Relaxed point defects in SrGaPO (R3m)

Each is one defect in a periodic cell, named by the atoms that it adds and removes. Nearby atoms may have rearranged, and its site needn't be the most stable one. Unless it was free, the lattice is the bulk crystal's, which may come from another functional.

P in place of one Sr atom (Ga12O12P13Sr11, charge -3), loosely relaxed in r2SCAN+rVV10:
48
Lattice="-7.8043 2.2529 -5.963 -1.9511 -7.8852 -5.963 -9.7554 1.1265 5.963" pbc="T T T"
O -9.655 -3.148 -9.291
P -7.756 -4.476 -5.979
P -9.708 -1.113 -5.963
P -15.558 -4.426 -5.92
P -13.559 -1.064 -5.887
P -11.728 -4.468 -5.83
Ga -9.718 -5.615 -5.224
Ga -9.535 1.241 -5.198
Ga -5.814 -5.598 -5.115
Ga -7.759 -2.232 -5.113
Ga -13.663 -5.612 -5
Ga -15.481 -2.181 -5.046
Ga -11.622 -2.218 -5.026
O -9.675 -5.585 -3.32
O -5.836 -5.529 -3.267
O -7.707 -2.301 -3.265
O -5.641 1.161 -3.326
O -11.615 -2.306 -3.172
O -15.424 -2.145 -3.192
O -13.642 1.241 -3.167
O -13.691 -5.63 -3.14
O -4.046 -2.308 -3.141
P -9.202 1.419 -3.041
O -10.694 0.572 -2.797
Sr -11.672 -4.546 -2.474
Sr -3.806 -4.64 -2.372
Sr -7.759 -4.488 -2.425
Sr -15.623 -4.408 -2.381
Sr -17.49 -1.194 -2.377
Sr -2.032 -1.176 -2.437
Sr -13.421 -0.989 -2.366
Sr -5.955 -0.928 -2.385
Sr -9.618 -1.313 -2.24
Sr -11.763 2.462 -2.245
P -11.559 -6.662 -0.217
P -13.619 -3.35 -0.011
P -15.572 0.04 -0.004
P -3.852 0.033 0.008
P -9.66 -3.38 0.056
P -7.781 -0.044 0.134
P -11.73 -0.017 0.224
Ga -15.602 2.333 0.848
Ga -11.653 -4.523 0.852
Ga -5.776 -1.064 0.94
Ga -13.71 -1.144 0.965
Ga -9.733 -1.143 0.973
O -9.759 -1.158 2.832
Sr -7.812 0.052 3.496

P in place of one Sr atom (Ga12O12P13Sr11, charge -5), loosely relaxed in r2SCAN+rVV10:
48
Lattice="-7.8043 2.2529 -5.963 -1.9511 -7.8852 -5.963 -9.7554 1.1265 5.963" pbc="T T T"
O -9.589 -2.944 -9.32
P -15.51 -4.432 -5.973
P -9.675 -1.145 -5.988
P -7.716 -4.458 -5.942
P -13.591 -1.071 -5.924
P -11.72 -4.398 -5.802
Ga -9.73 -5.597 -5.248
Ga -5.793 -5.609 -5.072
Ga -15.509 -2.194 -5.097
Ga -7.755 -2.216 -5.078
Ga -13.619 -5.577 -5.018
Ga -11.62 -2.034 -4.899
Ga -9.999 0.965 -4.719
O -11.49 0.079 -3.749
O -5.376 1.072 -3.357
O -9.643 -5.572 -3.34
O -13.646 -5.665 -3.15
O -5.823 -5.637 -3.216
O -15.437 -2.15 -3.233
O -7.793 -2.24 -3.223
O -11.622 -2.429 -3.076
O -4.017 -2.306 -3.131
O -13.752 1.297 -3.103
P -8.792 1.656 -2.943
Sr -11.62 -4.604 -2.419
Sr -7.743 -4.478 -2.442
Sr -17.434 -1.124 -2.358
Sr -13.412 -0.978 -2.434
Sr -5.976 -0.907 -2.357
Sr -3.782 -4.688 -2.341
Sr -15.527 -4.388 -2.349
Sr -2.023 -1.166 -2.288
Sr -9.733 -1.045 -2.319
Sr -11.6 2.211 -2.346
P -11.555 -6.667 -0.165
P -13.606 -3.352 0.026
P -9.647 -3.331 0
P -15.566 0.042 0.024
P -3.886 0.069 -0.005
P -11.7 0.008 0.155
P -7.746 -0.036 0.15
Ga -11.612 -4.555 0.865
Ga -9.697 -1.118 0.948
Ga -15.601 2.375 0.87
Ga -13.687 -1.134 0.97
Ga -5.701 -1.115 1.023
O -9.774 -1.1 2.814
Sr -7.839 0.119 3.553

P in place of one Sr atom (Ga12O12P13Sr11, charge -2, atomic moments summing to 0.5 μB), loosely relaxed in r2SCAN+rVV10:
48
Lattice="-7.8043 2.2529 -5.963 -1.9511 -7.8852 -5.963 -9.7554 1.1265 5.963" pbc="T T T"
O -9.718 -3.119 -9.336
Sr -5.918 -5.6 -8.346
Sr -7.809 -2.323 -8.346
P -15.571 -4.472 -6.011
P -7.773 -4.486 -5.936
P -11.733 -4.444 -5.859
P -13.626 -1.109 -5.917
P -9.732 -1.069 -5.87
Ga -9.745 -5.622 -5.219
Ga -13.675 -5.62 -5.058
Ga -5.831 -5.607 -5.088
Ga -15.583 -2.238 -5.126
Ga -7.774 -2.244 -5.088
Ga -9.53 1.261 -5.101
Ga -11.692 -2.214 -5.032
O -5.614 1.034 -3.373
O -9.722 -5.611 -3.318
O -15.592 -2.242 -3.271
O -13.702 -5.623 -3.196
O -5.829 -5.594 -3.23
O -3.996 -2.303 -3.166
O -11.704 -2.199 -3.168
O -7.762 -2.246 -3.23
O -13.613 1.104 -3.173
P -8.714 1.734 -2.954
Sr -11.691 -4.51 -2.503
Sr -7.792 -4.495 -2.469
Sr -3.837 -4.592 -2.363
Sr -1.999 -1.153 -2.434
Sr -13.667 -1.129 -2.354
Sr -5.899 -1.022 -2.362
Sr -9.708 -1.217 -2.331
Sr -11.767 2.343 -2.332
O -9.829 1.089 -2.001
P -11.584 -6.685 -0.203
P -13.663 -3.369 -0.027
P -9.707 -3.359 -0.046
P -15.607 -0.005 -0.028
P -11.757 -0.028 0.119
P -7.765 -0.047 0.102
P -3.845 -0.004 0.094
Ga -11.67 -4.49 0.8
Ga -15.581 2.279 0.8
Ga -13.706 -1.148 0.939
Ga -9.751 -1.143 0.905
Ga -5.817 -1.133 0.926
O -9.77 -1.168 2.766
Sr -7.802 0.018 3.46

P in place of one Ga atom (Ga11O12P13Sr12, charge +2), loosely relaxed in r2SCAN+rVV10:
48
Lattice="-7.8043 2.2529 -5.963 -1.9511 -7.8852 -5.963 -9.7554 1.1265 5.963" pbc="T T T"
O -9.758 -3.346 -9.204
Sr -9.724 -5.616 -8.479
P -11.568 -4.581 -5.876
P -7.938 -4.585 -5.856
P -19.474 -4.487 -5.946
P -15.569 -4.511 -5.949
P -3.961 -4.514 -5.935
P -5.89 -1.172 -5.934
P -13.685 -1.144 -5.914
P -9.756 -1.108 -5.94
Ga -13.655 -5.695 -5.059
P -9.745 -5.627 -5.08
Ga -11.67 -2.195 -5.051
Ga -9.727 1.14 -5.082
Ga -5.848 -5.706 -5.034
Ga -15.643 -2.27 -5.048
Ga -7.863 -2.216 -5.035
O -9.752 -5.631 -3.508
O -13.625 -5.634 -3.216
O -5.86 -5.649 -3.185
O -15.648 -2.277 -3.199
O -11.705 -2.259 -3.208
O -7.819 -2.255 -3.187
O -3.905 -2.255 -3.223
O -13.663 1.128 -3.21
O -9.737 1.135 -3.231
O -5.822 1.107 -3.239
Sr -15.594 -4.531 -2.402
Sr -11.73 -4.482 -2.373
Sr -7.765 -4.486 -2.366
Sr -3.891 -4.493 -2.405
Sr -17.574 -1.105 -2.403
Sr -13.685 -1.144 -2.4
Sr -9.771 -1.1 -2.39
Sr -5.836 -1.125 -2.405
Sr -1.957 -1.134 -2.392
Sr -11.69 2.221 -2.39
P -9.743 -3.344 0.013
P -11.729 -0.016 0.016
P -3.886 -0.015 0.024
P -7.801 0.158 0.084
Ga -11.718 -4.476 0.873
Ga -13.681 -1.139 0.889
Ga -9.803 -1.095 0.903
Ga -5.79 -1.125 0.911
Ga -15.585 2.229 0.875
O -9.737 -1.101 2.746
Sr -7.794 -0.033 3.59

P in place of one Ga atom (Ga11O12P13Sr12, charge +1, atomic moments summing to 0.5 μB), loosely relaxed in r2SCAN+rVV10:
48
Lattice="-7.8043 2.2529 -5.963 -1.9511 -7.8852 -5.963 -9.7554 1.1265 5.963" pbc="T T T"
P -9.754 -5.631 -11.916
O -9.739 -3.379 -9.194
Sr -9.743 -5.624 -8.385
Sr -5.863 -5.624 -8.335
Sr -7.798 -2.265 -8.339
P -15.609 -4.502 -5.959
P -11.704 -4.592 -5.87
P -3.892 -4.517 -5.937
P -13.651 -1.127 -5.923
P -9.742 -1.134 -5.916
P -5.861 -1.117 -5.938
P -7.77 -4.498 -5.85
P -9.783 -5.642 -5.152
Ga -13.713 -5.668 -5.057
Ga -15.608 -2.256 -5.078
Ga -11.678 -2.238 -5.053
Ga -9.746 1.127 -5.077
Ga -5.798 -5.644 -5.043
Ga -7.785 -2.211 -5.043
O -9.766 -5.635 -3.567
O -13.68 -5.637 -3.206
O -5.819 -5.639 -3.184
O -15.614 -2.26 -3.224
O -11.701 -2.271 -3.202
O -3.915 -2.261 -3.22
O -7.791 -2.229 -3.184
O -13.67 1.138 -3.204
O -9.74 1.131 -3.224
O -5.847 1.136 -3.228
Sr -11.743 -4.506 -2.401
Sr -7.764 -4.488 -2.431
Sr -3.866 -4.499 -2.389
Sr -13.665 -1.132 -2.398
Sr -9.757 -1.112 -2.386
Sr -5.83 -1.104 -2.39
Sr -1.967 -1.137 -2.387
Sr -11.692 2.239 -2.385
P -9.743 -3.375 0.006
P -11.733 -0.014 0.036
P -3.896 0.007 0.047
P -7.866 0.056 0.093
Ga -11.696 -4.503 0.875
Ga -13.679 -1.138 0.886
Ga -9.811 -1.144 0.907
Ga -5.821 -1.113 0.909
Ga -15.61 2.257 0.878
O -9.765 -1.139 2.757
Sr -7.819 -0.027 3.562

Sr in place of one O atom (Ga12O11P12Sr13, charge +2), loosely relaxed in r2SCAN+rVV10:
48
Lattice="-7.8043 2.2529 -5.963 -1.9511 -7.8852 -5.963 -9.7554 1.1265 5.963" pbc="T T T"
O -9.748 -3.466 -9.223
Sr -5.95 -5.607 -8.376
Sr -7.827 -2.348 -8.375
Sr -9.797 -5.657 -8.204
P -9.753 -1.132 -5.971
P -7.917 2.189 -5.953
P -15.521 -4.545 -5.903
P -11.67 -4.54 -5.821
P -7.816 -4.512 -5.838
Ga -13.622 -5.715 -5.095
Ga -5.8 -5.65 -5.131
Ga -15.505 -2.195 -5.091
Ga -11.689 -2.224 -5.122
Ga -7.795 -2.196 -5.132
Ga -9.849 1.073 -5.064
Ga -9.726 -5.62 -4.698
O -13.821 -5.69 -3.25
O -5.672 -5.659 -3.278
O -11.705 -2.139 -3.269
O -7.737 -2.084 -3.279
O -13.554 1.067 -3.27
O -5.926 1.175 -3.261
O -3.966 -2.29 -3.247
O -15.556 -2.224 -3.248
O -9.745 1.131 -3.228
Sr -12.076 -4.319 -2.634
Sr -7.393 -4.269 -2.635
Sr -3.795 -4.513 -2.377
Sr -2.015 -1.164 -2.4
Sr -13.621 -1.107 -2.359
Sr -9.731 -1.105 -2.406
Sr -5.806 -1.031 -2.378
Sr -11.674 2.262 -2.406
Sr -9.748 -5.628 -1.239
P -13.657 -3.368 -0.039
P -5.816 -3.361 -0.038
P -15.6 -0.004 -0.04
P -11.741 -0.021 -0.006
P -3.906 0.007 -0.008
P -9.742 -3.285 0.062
P -7.813 0.043 0.141
Ga -5.817 -1.13 0.84
Ga -11.788 -4.503 0.871
Ga -13.683 -1.139 0.873
Ga -9.809 -1.055 0.868
Ga -15.65 2.182 0.869
O -9.885 -1.238 2.714
Sr -7.823 -0.416 3.33

Sr in place of one O atom (Ga12O11P12Sr13, charge +4), loosely relaxed in r2SCAN+rVV10:
48
Lattice="-7.8043 2.2529 -5.963 -1.9511 -7.8852 -5.963 -9.7554 1.1265 5.963" pbc="T T T"
O -9.715 -3.454 -9.287
Sr -9.816 -5.668 -8.483
Sr -5.991 -5.595 -8.327
Sr -7.841 -2.394 -8.322
P -15.534 -4.5 -5.967
P -3.925 -4.486 -5.967
P -5.847 -1.158 -5.966
P -9.739 -1.136 -5.967
P -13.593 -1.089 -5.921
P -11.718 -4.514 -5.733
P -7.782 -4.495 -5.675
Ga -9.746 -5.624 -5.288
Ga -5.745 -5.701 -5.053
Ga -15.518 -2.202 -5.068
Ga -11.656 -2.179 -5.07
Ga -7.81 -2.127 -5.052
Ga -9.838 1.081 -5.119
O -13.897 -5.687 -3.253
O -9.779 1.115 -3.287
O -5.897 1.197 -3.323
O -5.629 -5.674 -3.212
O -3.998 -2.308 -3.224
O -15.571 -2.231 -3.231
O -11.688 -2.172 -3.229
O -7.728 -2.04 -3.212
O -13.579 1.103 -3.228
Sr -12.251 -4.278 -2.501
Sr -7.19 -4.152 -2.467
Sr -3.726 -4.51 -2.366
Sr -2.034 -1.175 -2.417
Sr -13.617 -1.103 -2.363
Sr -9.749 -1.092 -2.379
Sr -5.769 -0.973 -2.366
Sr -11.675 2.241 -2.377
Sr -9.71 -5.611 -1.474
P -0.06 -0.036 -0.074
P -9.711 -3.321 -0.008
P -11.76 -0.032 0.003
P -3.904 0.02 -0.006
P -7.819 -0.004 0.231
Ga -11.743 -4.486 0.811
Ga -15.609 2.209 0.812
Ga -13.694 -1.148 0.9
Ga -9.873 -1.114 0.878
Ga -5.765 -1.119 0.893
Ga -11.75 2.142 0.879
O -9.924 -1.313 2.708
Sr -7.882 -0.59 3.461

Sr in place of one O atom (Ga12O11P12Sr13, charge -2), loosely relaxed in r2SCAN+rVV10:
48
Lattice="-7.8043 2.2529 -5.963 -1.9511 -7.8852 -5.963 -9.7554 1.1265 5.963" pbc="T T T"
O -9.747 -3.477 -9.209
Sr -5.954 -5.584 -8.378
Sr -7.815 -2.362 -8.37
Sr -9.838 -5.682 -8.203
P -9.762 -1.138 -5.958
P -15.531 -4.562 -5.85
P -7.793 -4.501 -5.854
P -7.956 2.166 -5.857
P -11.647 -4.552 -5.844
Ga -5.798 -5.622 -5.152
Ga -11.721 -2.259 -5.163
Ga -15.544 -2.21 -5.159
Ga -13.581 -5.672 -5.099
Ga -7.764 -2.211 -5.147
Ga -9.852 1.072 -5.045
Ga -9.789 -5.652 -4.464
O -13.858 -5.652 -3.257
O -5.631 -5.627 -3.294
O -15.56 -2.221 -3.278
O -3.869 -2.237 -3.254
O -11.776 -2.129 -3.31
O -7.688 -2.072 -3.289
O -13.583 1 -3.311
O -5.932 1.179 -3.254
O -9.833 1.082 -3.188
Sr -12.026 -4.34 -2.574
Sr -7.471 -4.322 -2.636
Sr -3.777 -4.48 -2.385
Sr -9.748 -1.207 -2.41
Sr -5.766 -1.034 -2.389
Sr -11.774 2.299 -2.41
Sr -13.652 -1.126 -2.346
Sr -9.756 -5.635 -1.383
P -5.857 -3.382 -0.091
P -13.627 -3.369 -0.027
P -15.583 0.018 -0.027
P -11.7 0.004 -0.014
P -3.916 -0.004 -0.001
P -9.777 -3.285 0.115
P -7.816 0.074 0.121
Ga -11.73 -4.534 0.842
Ga -5.866 -1.133 0.799
Ga -15.642 2.249 0.834
Ga -13.628 -1.111 0.856
Ga -9.753 -1.039 0.865
O -9.869 -1.29 2.709
Sr -7.815 -0.354 3.385
Sr -11.64 0.038 3.592

Sr in place of one O atom (Ga12O11P12Sr13, charge +3, atomic moments summing to 0.4 μB), loosely relaxed in r2SCAN+rVV10:
48
Lattice="-7.8043 2.2529 -5.963 -1.9511 -7.8852 -5.963 -9.7554 1.1265 5.963" pbc="T T T"
O -9.739 -3.46 -9.243
Sr -5.962 -5.606 -8.363
Sr -7.833 -2.36 -8.362
Sr -9.801 -5.658 -8.306
P -9.751 -1.13 -5.968
P -15.526 -4.531 -5.921
P -11.697 -4.524 -5.794
P -7.791 -4.499 -5.787
Ga -13.655 -5.731 -5.086
Ga -5.773 -5.676 -5.101
Ga -15.508 -2.197 -5.078
Ga -11.679 -2.197 -5.101
Ga -7.804 -2.163 -5.101
Ga -9.838 1.078 -5.08
Ga -9.732 -5.617 -4.99
O -5.659 -5.666 -3.252
O -11.704 -2.15 -3.254
O -7.736 -2.072 -3.253
O -13.564 1.074 -3.254
O -5.917 1.18 -3.279
O -13.843 -5.69 -3.248
O -3.975 -2.295 -3.243
O -15.562 -2.228 -3.239
O -9.751 1.127 -3.245
Sr -12.139 -4.303 -2.583
Sr -7.326 -4.232 -2.576
Sr -3.773 -4.507 -2.376
Sr -2.021 -1.169 -2.4
Sr -13.623 -1.109 -2.353
Sr -9.741 -1.099 -2.398
Sr -5.791 -1.015 -2.376
Sr -11.674 2.249 -2.399
Sr -9.739 -5.622 -1.295
P -13.668 -3.366 -0.028
P -5.809 -3.355 -0.017
P -9.731 -3.295 0.044
P -0.092 -0.052 -0.016
P -15.604 -0.015 -0.028
P -11.744 -0.024 -0.004
P -3.903 0.006 -0.005
P -7.811 0.019 0.169
Ga -11.778 -4.496 0.853
Ga -13.685 -1.141 0.88
Ga -9.834 -1.074 0.878
Ga -5.79 -1.133 0.862
Ga -15.639 2.187 0.854
O -9.893 -1.256 2.717
Sr -7.839 -0.477 3.383

Sr in place of one O atom (Ga12O11P12Sr13, charge +1, atomic moments summing to 0.3 μB), loosely relaxed in r2SCAN+rVV10:
48
Lattice="-7.8043 2.2529 -5.963 -1.9511 -7.8852 -5.963 -9.7554 1.1265 5.963" pbc="T T T"
O -9.755 -3.476 -9.216
Sr -5.938 -5.615 -8.394
Sr -7.831 -2.337 -8.394
Sr -9.812 -5.668 -8.194
P -9.759 -1.133 -5.97
P -15.535 -4.543 -5.871
P -7.806 -4.505 -5.854
P -7.93 2.175 -5.936
P -11.666 -4.55 -5.828
Ga -13.614 -5.7 -5.1
Ga -5.802 -5.642 -5.139
Ga -15.515 -2.2 -5.095
Ga -11.702 -2.231 -5.139
Ga -7.788 -2.2 -5.139
Ga -9.851 1.072 -5.053
Ga -9.692 -5.595 -4.631
O -5.669 -5.643 -3.288
O -11.736 -2.108 -3.288
O -7.718 -2.083 -3.288
O -13.544 1.03 -3.287
O -5.933 1.174 -3.256
O -13.792 -5.688 -3.25
O -3.951 -2.282 -3.243
O -15.559 -2.226 -3.245
O -9.771 1.115 -3.212
Sr -12.047 -4.284 -2.628
Sr -7.452 -4.298 -2.635
Sr -3.803 -4.512 -2.378
Sr -1.996 -1.154 -2.395
Sr -9.732 -1.147 -2.405
Sr -5.806 -1.036 -2.378
Sr -11.708 2.281 -2.406
Sr -13.635 -1.113 -2.342
Sr -9.759 -5.631 -1.302
P -5.829 -3.366 -0.057
P -13.645 -3.37 -0.032
P -15.593 0.003 -0.034
P -11.732 -0.016 -0.005
P -3.909 0.002 -0.007
P -9.749 -3.299 0.1
P -7.819 0.055 0.134
Ga -5.831 -1.133 0.825
Ga -11.775 -4.527 0.868
Ga -13.671 -1.134 0.876
Ga -9.79 -1.055 0.864
Ga -15.657 2.202 0.865
O -9.868 -1.215 2.715
Sr -7.782 -0.409 3.339

Sr in place of one O atom (Ga12O11P12Sr13, charge -1, atomic moments summing to 0.3 μB), relaxed in r2SCAN+rVV10:
48
Lattice="-7.8043 2.2529 -5.963 -1.9511 -7.8852 -5.963 -9.7554 1.1265 5.963" pbc="T T T"
O -9.752 -3.479 -9.221
Sr -5.952 -5.591 -8.384
Sr -7.82 -2.364 -8.379
Sr -9.832 -5.68 -8.203
P -9.753 -1.134 -5.951
P -15.523 -4.5 -5.855
P -7.792 -4.497 -5.863
P -7.97 2.151 -5.881
P -11.661 -4.557 -5.848
Ga -11.713 -2.254 -5.154
Ga -13.604 -5.674 -5.114
Ga -5.795 -5.618 -5.144
Ga -15.499 -2.19 -5.104
Ga -7.763 -2.206 -5.14
Ga -9.859 1.072 -5.032
Ga -9.731 -5.615 -4.533
O -13.85 -5.666 -3.269
O -5.648 -5.621 -3.289
O -11.764 -2.13 -3.299
O -7.691 -2.08 -3.285
O -13.579 1.016 -3.303
O -5.932 1.179 -3.262
O -3.893 -2.251 -3.245
O -15.541 -2.213 -3.236
O -9.824 1.09 -3.181
Sr -12.044 -4.337 -2.61
Sr -7.469 -4.312 -2.603
Sr -3.785 -4.491 -2.382
Sr -9.742 -1.197 -2.411
Sr -5.779 -1.032 -2.386
Sr -11.763 2.302 -2.412
Sr -13.631 -1.11 -2.328
Sr -9.8 -5.662 -1.362
P -5.831 -3.367 -0.08
P -13.632 -3.368 -0.027
P -15.585 0.011 -0.027
P -11.712 -0.005 -0.012
P -3.909 0.007 0.007
P -9.712 -3.317 0.108
P -7.829 0.061 0.114
Ga -11.745 -4.549 0.839
Ga -5.86 -1.127 0.806
Ga -15.657 2.242 0.834
Ga -13.643 -1.118 0.867
Ga -9.767 -1.065 0.85
O -9.88 -1.283 2.695
Sr -7.827 -0.379 3.352
Sr -11.671 0.019 3.578

Sr in place of one P atom (Ga12O12P11Sr13, charge +1), loosely relaxed in r2SCAN+rVV10:
48
Lattice="-7.8043 2.2529 -5.963 -1.9511 -7.8852 -5.963 -9.7554 1.1265 5.963" pbc="T T T"
O -9.676 -3.406 -9.167
Sr -9.708 -5.631 -8.345
P -9.769 -1.108 -6.066
P -7.742 -4.47 -5.937
P -15.454 -4.484 -5.824
P -11.614 -4.52 -5.847
Ga -5.786 -5.619 -5.124
Ga -15.544 -2.208 -5.076
Ga -11.717 -2.249 -5.132
Ga -7.769 -2.202 -5.122
Ga -9.641 -5.569 -4.995
Ga -13.538 -5.647 -4.948
Ga -10.48 0.715 -4.855
O -4.316 -2.477 -3.386
O -5.853 -5.741 -3.27
O -7.9 -2.2 -3.27
O -11.605 -2.11 -3.285
O -13.419 1.113 -3.299
O -15.511 -2.192 -3.215
O -9.811 1.072 -3.216
O -5.773 1.194 -3.169
O -9.677 -5.602 -3.117
O -13.443 -5.767 -3.044
Sr -3.888 -4.628 -2.496
Sr -15.495 -4.459 -2.452
Sr -17.496 -1.082 -2.477
Sr -5.966 -1.062 -2.47
Sr -7.692 -4.442 -2.405
Sr -11.578 -4.306 -2.406
Sr -13.586 -1.102 -2.374
Sr -9.714 -1.133 -2.183
Sr -11.652 2.289 -2.187
P -3.866 -0.01 -0.114
P -13.576 -3.477 -0.029
P -5.814 -3.372 -0.032
P -15.668 0.145 -0.033
P -9.683 -3.282 0.149
P -11.731 -0.019 0.092
P -7.76 0.062 0.14
Ga -13.991 -1.306 0.711
Ga -5.817 -1.16 0.817
Ga -11.564 -4.759 0.859
Ga -15.657 2.507 0.902
Ga -9.722 -1.036 1.034
O -9.776 -0.86 2.952
Sr -12.14 -0.206 3.019
Sr -7.499 -0.013 3.499
Sr -10.299 0.591 5.146

Sr in place of one P atom (Ga12O12P11Sr13, charge +3), loosely relaxed in r2SCAN+rVV10:
48
Lattice="-7.8043 2.2529 -5.963 -1.9511 -7.8852 -5.963 -9.7554 1.1265 5.963" pbc="T T T"
O -9.865 -3.703 -9.379
Sr -9.677 -5.703 -8.083
P -9.758 -1.287 -6.071
P -13.664 -1.16 -5.97
P -11.68 -4.561 -5.878
P -15.515 -4.529 -5.948
P -7.81 -4.523 -5.911
Sr -2.612 -7.153 -5.271
Ga -5.874 -5.619 -5.092
Ga -11.754 -2.297 -5.123
Ga -7.798 -2.282 -5.075
Ga -15.616 -2.248 -5.081
Ga -10.384 0.637 -5.102
Ga -13.574 -5.735 -5.029
Ga -9.73 -5.646 -4.973
O -9.563 1.242 -3.554
O -5.843 -5.696 -3.254
O -4.159 -2.261 -3.304
O -11.627 -2.133 -3.285
O -13.468 1.107 -3.271
O -5.916 1.16 -3.347
O -13.577 -5.742 -3.163
O -15.577 -2.286 -3.239
O -7.849 -2.238 -3.246
O -9.754 -5.647 -3.128
Sr -15.552 -4.532 -2.452
Sr -11.671 -4.37 -2.526
Sr -7.775 -4.499 -2.412
Sr -3.942 -4.527 -2.408
Sr -17.542 -1.209 -2.445
Sr -13.635 -1.13 -2.436
Sr -5.946 -1.114 -2.359
Sr -11.592 2.25 -2.363
Sr -9.703 -1.09 -2.337
P -13.717 -3.4 -0.084
P -15.668 -0.02 -0.087
P -3.892 -0.01 -0.1
P -9.712 -3.405 -0.049
P -11.68 -0.051 0.026
P -7.741 0.013 0.087
Ga -13.721 -1.154 0.826
Ga -9.648 -1.16 0.908
Ga -5.825 -1.189 0.858
Ga -15.116 1.951 0.926
Ga -11.706 -3.103 1.377
O -9.567 -1.141 2.765
Sr -11.762 -0.251 3.277
Sr -7.616 -0.051 3.482

Sr in place of one P atom (Ga12O12P11Sr13, charge +5), loosely relaxed in r2SCAN+rVV10:
48
Lattice="-7.8043 2.2529 -5.963 -1.9511 -7.8852 -5.963 -9.7554 1.1265 5.963" pbc="T T T"
Sr -9.741 -5.613 -11.023
O -9.749 -3.632 -9.487
Sr -9.735 -5.622 -7.928
P -9.76 -1.208 -6.056
P -15.517 -4.48 -5.984
P -3.961 -4.508 -6.015
P -5.885 -1.176 -6.014
P -11.682 -4.52 -5.859
P -7.801 -4.504 -5.873
Ga -11.767 -2.253 -5.114
Ga -15.576 -2.232 -5.05
Ga -10.432 0.732 -5.108
Ga -13.589 -5.664 -5.036
Ga -5.88 -5.649 -5.042
Ga -7.834 -2.267 -5.04
Ga -9.749 -5.631 -4.91
O -9.511 1.267 -3.575
O -6.076 1.262 -3.524
O -4.004 -2.313 -3.294
O -11.633 -2.11 -3.283
O -13.495 1.116 -3.286
O -5.849 -5.682 -3.216
O -13.681 -5.63 -3.184
O -15.597 -2.247 -3.218
O -7.843 -2.229 -3.214
O -9.803 -5.663 -3.074
Sr -11.726 -4.355 -2.538
Sr -3.933 -4.56 -2.42
Sr -15.645 -4.475 -2.427
Sr -7.793 -4.503 -2.417
Sr -17.549 -1.178 -2.422
Sr -13.625 -1.109 -2.434
Sr -9.705 -1.051 -2.379
Sr -5.915 -1.128 -2.422
Sr -11.616 2.255 -2.378
P -3.971 0.035 -0.091
P -5.876 -3.395 -0.033
P -9.687 -3.317 -0.027
P -11.71 -0.004 0.04
P -7.805 0.024 0.105
Ga -5.882 -1.181 0.846
Ga -13.672 -1.135 0.829
Ga -11.695 -3.705 0.898
Ga -9.75 -1.059 0.927
Ga -14.912 1.863 0.902
O -9.764 -1.155 2.779
Sr -11.805 -0.06 3.411
Sr -7.681 -0.097 3.425

Sr in place of one P atom (Ga12O12P11Sr13, charge -1), loosely relaxed in r2SCAN+rVV10:
48
Lattice="-7.8043 2.2529 -5.963 -1.9511 -7.8852 -5.963 -9.7554 1.1265 5.963" pbc="T T T"
O -9.668 -3.449 -9.216
Sr -9.689 -5.608 -8.2
P -9.767 -1.009 -6.081
P -7.742 -4.477 -5.902
P -15.47 -4.513 -5.814
P -11.621 -4.484 -5.795
Ga -4.32 -2.5 -5.276
Ga -5.805 -5.74 -5.175
Ga -7.866 -2.163 -5.18
Ga -11.636 -2.133 -5.153
Ga -15.545 -2.226 -5.099
Ga -13.538 -5.662 -4.956
Ga -9.656 -5.586 -4.983
Ga -9.545 1.27 -4.628
O -4.396 -2.543 -3.401
O -5.861 -5.781 -3.298
O -7.928 -2.193 -3.303
O -11.647 -2.109 -3.285
O -13.482 1.086 -3.287
O -15.548 -2.228 -3.226
O -5.846 1.22 -3.24
O -13.461 -5.813 -3.05
O -9.693 -5.61 -3.095
Sr -2.46 -1.427 -2.935
O -9.809 1.095 -2.807
Sr -3.892 -4.7 -2.504
Sr -15.537 -4.514 -2.464
Sr -7.676 -4.435 -2.45
Sr -17.529 -1.087 -2.473
Sr -6.009 -1.037 -2.494
Sr -11.589 -4.279 -2.431
Sr -13.624 -1.121 -2.389
Sr -9.758 -1.145 -2.192
Sr -11.72 2.251 -2.18
P -3.798 -0.08 -0.112
P -13.579 -3.53 -0.043
P -5.816 -3.371 -0.029
P -15.692 0.141 -0.048
P -9.684 -3.279 0.139
P -11.779 -0.055 0.132
P -7.733 0.043 0.169
Ga -11.557 -4.879 0.816
Ga -5.701 -1.147 0.808
Ga -15.814 2.555 0.828
Ga -9.712 -1.036 1
O -9.801 -0.895 2.906
Sr -7.531 -0.034 3.509
Sr -10.338 0.735 4.917

Sr in place of one P atom (Ga12O12P11Sr13, charge +2, atomic moments summing to 0.4 μB), loosely relaxed in r2SCAN+rVV10:
48
Lattice="-7.8043 2.2529 -5.963 -1.9511 -7.8852 -5.963 -9.7554 1.1265 5.963" pbc="T T T"
O -9.871 -3.68 -9.354
Sr -9.694 -5.692 -8.08
P -9.744 -1.306 -6.05
P -13.642 -1.158 -5.969
P -15.507 -4.553 -5.922
P -11.68 -4.568 -5.867
P -7.793 -4.531 -5.921
Sr -2.66 -7.143 -5.242
Ga -5.852 -5.62 -5.111
Ga -15.595 -2.279 -5.1
Ga -11.746 -2.313 -5.109
Ga -7.753 -2.286 -5.083
Ga -10.375 0.627 -5.1
Ga -13.598 -5.732 -5.022
Ga -9.713 -5.646 -4.981
O -9.605 1.224 -3.523
O -5.816 -5.702 -3.267
O -15.562 -2.296 -3.251
O -4.116 -2.265 -3.287
O -11.634 -2.162 -3.268
O -13.49 1.111 -3.271
O -5.951 1.189 -3.325
O -13.554 -5.764 -3.153
O -7.831 -2.253 -3.245
O -9.725 -5.642 -3.141
Sr -15.564 -4.567 -2.519
Sr -11.657 -4.404 -2.49
Sr -7.748 -4.509 -2.405
Sr -3.929 -4.517 -2.394
Sr -17.518 -1.217 -2.441
Sr -13.64 -1.132 -2.422
Sr -5.92 -1.079 -2.427
Sr -9.696 -1.111 -2.345
Sr -11.619 2.247 -2.347
P -13.704 -3.388 -0.1
P -9.697 -3.417 -0.053
P -15.639 -0.023 -0.057
P -3.889 -0.02 -0.103
P -11.661 -0.054 0.029
P -7.734 0.012 0.069
Ga -13.722 -1.13 0.832
Ga -15.485 2.184 0.802
Ga -9.632 -1.178 0.894
Ga -5.832 -1.187 0.854
Ga -11.7 -3.1 1.379
O -9.535 -1.161 2.749
Sr -11.716 -0.266 3.292
Sr -7.636 -0.035 3.542
